Relaxed structures from a DFT study of the Nb adatom on Al-terminated D022 Al3Nb(110)

They can include metastable forms and reference structures, such as a clean host or a free molecule. Learned potentials proposed many of the starting structures, and made any amorphous part.

A slab (Al48Nb17), relaxed in r2SCAN with the first 32 atoms held:
65
Lattice="10.1489 0 0 4.3537 9.1676 0 0 0 24" pbc="T T F"
Al 0 0 6.5
Al 5.074 0 6.5
Nb 3.626 2.292 6.5
Nb 8.7 2.292 6.5
Al 2.177 4.584 6.5
Al 7.251 4.584 6.5
Nb 5.803 6.876 6.5
Nb 10.877 6.876 6.5
Al 2.537 0 7.856
Al 7.612 0 7.856
Al 1.088 2.292 7.856
Al 6.163 2.292 7.856
Al 4.714 4.584 7.856
Al 9.789 4.584 7.856
Al 3.265 6.876 7.856
Al 8.34 6.876 7.856
Nb 0 0 9.211
Nb 5.074 0 9.211
Al 3.626 2.292 9.211
Al 8.7 2.292 9.211
Nb 2.177 4.584 9.211
Nb 7.251 4.584 9.211
Al 5.803 6.876 9.211
Al 10.877 6.876 9.211
Al 2.537 0 10.567
Al 7.612 0 10.567
Al 1.088 2.292 10.567
Al 6.163 2.292 10.567
Al 4.714 4.584 10.567
Al 9.789 4.584 10.567
Al 3.265 6.876 10.567
Al 8.34 6.876 10.567
Nb 3.626 2.292 11.881
Al 7.256 4.587 11.919
Al 12.316 4.6 11.909
Nb 10.877 6.876 11.942
Al 9.438 9.152 11.909
Al 14.497 9.164 11.919
Nb 8.7 2.292 11.959
Nb 5.802 6.876 11.959
Al 6.185 2.256 13.267
Al 11.215 2.328 13.266
Al 4.691 4.619 13.266
Al 9.773 4.598 13.277
Al 8.345 6.856 13.277
Al 13.408 6.895 13.277
Al 6.914 9.132 13.267
Al 11.98 9.154 13.277
Nb 0.05 0.032 14.644
Nb 3.625 2.293 14.597
Nb 7.201 4.553 14.644
Nb 12.291 4.639 14.649
Nb 9.462 9.113 14.648
Al 8.7 2.292 14.874
Al 5.802 6.876 14.874
Al 10.877 6.876 14.887
Al 9.757 4.589 15.904
Al 8.33 6.846 15.904
Al 13.423 6.906 15.904
Al 11.996 9.164 15.904
Al 2.579 0.018 15.975
Al 1.122 2.323 15.975
Al 6.128 2.262 15.975
Al 4.672 4.567 15.975
Al 3.623 2.294 17.338

A slab (Al48Nb17), relaxed in r2SCAN with the first 32 atoms held:
65
Lattice="10.1489 0 0 4.3537 9.1676 0 0 0 24" pbc="T T F"
Al 0 0 6.5
Al 5.074 0 6.5
Nb 3.626 2.292 6.5
Nb 8.7 2.292 6.5
Al 2.177 4.584 6.5
Al 7.251 4.584 6.5
Nb 5.803 6.876 6.5
Nb 10.877 6.876 6.5
Al 2.537 0 7.856
Al 7.612 0 7.856
Al 1.088 2.292 7.856
Al 6.163 2.292 7.856
Al 4.714 4.584 7.856
Al 9.789 4.584 7.856
Al 3.265 6.876 7.856
Al 8.34 6.876 7.856
Nb 0 0 9.211
Nb 5.074 0 9.211
Al 3.626 2.292 9.211
Al 8.7 2.292 9.211
Nb 2.177 4.584 9.211
Nb 7.251 4.584 9.211
Al 5.803 6.876 9.211
Al 10.877 6.876 9.211
Al 2.537 0 10.567
Al 7.612 0 10.567
Al 1.088 2.292 10.567
Al 6.163 2.292 10.567
Al 4.714 4.584 10.567
Al 9.789 4.584 10.567
Al 3.265 6.876 10.567
Al 8.34 6.876 10.567
Al 0 0 11.913
Al 5.074 0 11.918
Nb 3.629 2.287 11.943
Nb 8.698 2.291 11.931
Al 2.177 4.584 11.853
Al 7.251 4.584 11.913
Nb 5.804 6.877 11.931
Nb 10.874 6.881 11.943
Al 7.613 0.002 13.251
Al 1.084 2.284 13.284
Al 6.166 2.293 13.251
Al 4.724 4.584 13.283
Al 9.779 4.583 13.283
Al 3.27 6.884 13.283
Al 8.337 6.875 13.251
Al 6.889 9.165 13.251
Nb 2.177 4.584 14.468
Nb 0 0 14.631
Nb 5.074 0 14.649
Nb 7.251 4.584 14.631
Al 8.702 2.293 14.807
Al 5.801 6.875 14.807
Al 3.616 2.306 14.858
Al 10.886 6.862 14.858
Al 7.619 0.01 15.881
Al 6.175 2.294 15.881
Al 8.328 6.874 15.881
Al 6.884 9.158 15.881
Al 11.183 2.272 16.014
Al 9.747 4.544 16.014
Al 4.756 4.624 16.013
Al 3.32 6.897 16.014
Nb 2.177 4.585 16.96

A slab (Al48Nb17), relaxed in r2SCAN with the first 32 atoms held:
65
Lattice="10.1489 0 0 4.3537 9.1676 0 0 0 24" pbc="T T F"
Al 0 0 6.5
Al 5.074 0 6.5
Nb 3.626 2.292 6.5
Nb 8.7 2.292 6.5
Al 2.177 4.584 6.5
Al 7.251 4.584 6.5
Nb 5.803 6.876 6.5
Nb 10.877 6.876 6.5
Al 2.537 0 7.856
Al 7.612 0 7.856
Al 1.088 2.292 7.856
Al 6.163 2.292 7.856
Al 4.714 4.584 7.856
Al 9.789 4.584 7.856
Al 3.265 6.876 7.856
Al 8.34 6.876 7.856
Nb 0 0 9.211
Nb 5.074 0 9.211
Al 3.626 2.292 9.211
Al 8.7 2.292 9.211
Nb 2.177 4.584 9.211
Nb 7.251 4.584 9.211
Al 5.803 6.876 9.211
Al 10.877 6.876 9.211
Al 2.537 0 10.567
Al 7.612 0 10.567
Al 1.088 2.292 10.567
Al 6.163 2.292 10.567
Al 4.714 4.584 10.567
Al 9.789 4.584 10.567
Al 3.265 6.876 10.567
Al 8.34 6.876 10.567
Al 0.01 0.015 11.92
Al 5.068 -0.001 11.914
Nb 3.625 2.29 11.944
Nb 8.698 2.288 11.946
Al 7.251 4.568 11.902
Al 12.322 4.586 11.907
Nb 5.803 6.875 11.891
Nb 10.88 6.882 11.949
Al 9.781 4.58 13.246
Al 8.352 6.856 13.244
Al 2.545 0.017 13.311
Al 7.607 0.006 13.264
Al 6.151 2.301 13.261
Al 11.237 2.316 13.275
Al 4.709 4.58 13.261
Al 3.275 6.866 13.26
Al 5.892 6.905 14.542
Nb 7.239 4.559 14.631
Nb 12.308 4.63 14.612
Nb 4.424 9.154 14.681
Nb 9.354 9.156 14.655
Al 3.549 2.295 14.832
Al 10.862 6.888 14.844
Al 8.689 2.274 14.854
Al 7.588 0 15.903
Al 6.113 2.238 15.887
Al 4.704 4.596 15.915
Al 9.779 4.586 15.854
Al 3.267 6.871 15.918
Al 8.314 6.858 15.933
Al 11.242 2.35 15.954
Nb 2.466 0.001 16.125
Al 5.836 6.773 17.118

A slab (Al48Nb17), relaxed in r2SCAN with the first 32 atoms held:
65
Lattice="10.1489 0 0 4.3537 9.1676 0 0 0 24" pbc="T T F"
Al 0 0 6.5
Al 5.074 0 6.5
Nb 3.626 2.292 6.5
Nb 8.7 2.292 6.5
Al 2.177 4.584 6.5
Al 7.251 4.584 6.5
Nb 5.803 6.876 6.5
Nb 10.877 6.876 6.5
Al 2.537 0 7.856
Al 7.612 0 7.856
Al 1.088 2.292 7.856
Al 6.163 2.292 7.856
Al 4.714 4.584 7.856
Al 9.789 4.584 7.856
Al 3.265 6.876 7.856
Al 8.34 6.876 7.856
Nb 0 0 9.211
Nb 5.074 0 9.211
Al 3.626 2.292 9.211
Al 8.7 2.292 9.211
Nb 2.177 4.584 9.211
Nb 7.251 4.584 9.211
Al 5.803 6.876 9.211
Al 10.877 6.876 9.211
Al 2.537 0 10.567
Al 7.612 0 10.567
Al 1.088 2.292 10.567
Al 6.163 2.292 10.567
Al 4.714 4.584 10.567
Al 9.789 4.584 10.567
Al 3.265 6.876 10.567
Al 8.34 6.876 10.567
Al -0.001 0 11.916
Nb 3.626 2.292 11.9
Nb 8.7 2.292 11.948
Al 7.251 4.584 11.916
Al 12.322 4.589 11.905
Nb 5.803 6.876 11.948
Nb 10.877 6.876 11.931
Al 9.431 9.163 11.905
Al 9.785 4.59 13.248
Al 8.344 6.87 13.248
Al 13.41 6.882 13.248
Al 11.969 9.162 13.248
Al 6.185 2.287 13.28
Al 11.215 2.297 13.28
Al 4.719 4.606 13.28
Al 6.886 9.146 13.28
Al 3.625 2.292 14.55
Nb 7.255 4.587 14.64
Nb 12.313 4.603 14.634
Nb 9.44 9.149 14.634
Nb 14.499 9.166 14.639
Al 10.877 6.876 14.837
Al 8.7 2.292 14.855
Al 5.803 6.877 14.855
Al 9.784 4.592 15.857
Al 8.345 6.868 15.857
Al 13.409 6.884 15.857
Al 11.97 9.16 15.857
Al 2.58 0.06 15.965
Al 1.16 2.306 15.964
Al 6.09 2.279 15.964
Al 4.671 4.525 15.964
Nb 3.625 2.293 17.086

A slab (Al48Nb17), relaxed in r2SCAN with the first 32 atoms held:
65
Lattice="10.1489 0 0 4.3537 9.1676 0 0 0 24" pbc="T T F"
Al 0 0 6.5
Al 5.074 0 6.5
Nb 3.626 2.292 6.5
Nb 8.7 2.292 6.5
Al 2.177 4.584 6.5
Al 7.251 4.584 6.5
Nb 5.803 6.876 6.5
Nb 10.877 6.876 6.5
Al 2.537 0 7.856
Al 7.612 0 7.856
Al 1.088 2.292 7.856
Al 6.163 2.292 7.856
Al 4.714 4.584 7.856
Al 9.789 4.584 7.856
Al 3.265 6.876 7.856
Al 8.34 6.876 7.856
Nb 0 0 9.211
Nb 5.074 0 9.211
Al 3.626 2.292 9.211
Al 8.7 2.292 9.211
Nb 2.177 4.584 9.211
Nb 7.251 4.584 9.211
Al 5.803 6.876 9.211
Al 10.877 6.876 9.211
Al 2.537 0 10.567
Al 7.612 0 10.567
Al 1.088 2.292 10.567
Al 6.163 2.292 10.567
Al 4.714 4.584 10.567
Al 9.789 4.584 10.567
Al 3.265 6.876 10.567
Al 8.34 6.876 10.567
Al 0.01 0.001 11.932
Nb 3.623 2.3 11.907
Nb 8.696 2.285 11.947
Al 7.252 4.579 11.915
Al 12.326 4.592 11.903
Nb 5.811 6.877 11.942
Nb 10.882 6.879 11.94
Al 9.403 9.155 11.868
Al 6.15 2.296 13.247
Al 4.721 4.594 13.24
Al 9.789 4.582 13.241
Al 7.611 0.004 13.296
Al 11.234 2.3 13.252
Al 3.289 6.878 13.257
Al 8.338 6.856 13.274
Al 6.881 9.166 13.326
Nb 5.012 0.013 14.511
Nb 7.26 4.537 14.643
Nb 12.332 4.616 14.615
Nb 0.061 0.002 14.672
Al 3.574 2.309 14.713
Al 10.904 6.906 14.814
Al 8.713 2.265 14.851
Al 5.924 6.926 14.887
Al 6.151 2.221 15.891
Al 1.125 2.276 15.9
Al 4.73 4.587 15.855
Al 9.823 4.572 15.851
Al 3.328 6.885 15.887
Al 8.333 6.791 16.002
Al 12.048 9.166 16.03
Nb 2.859 0.038 16.163
Al 9.726 8.839 17.244
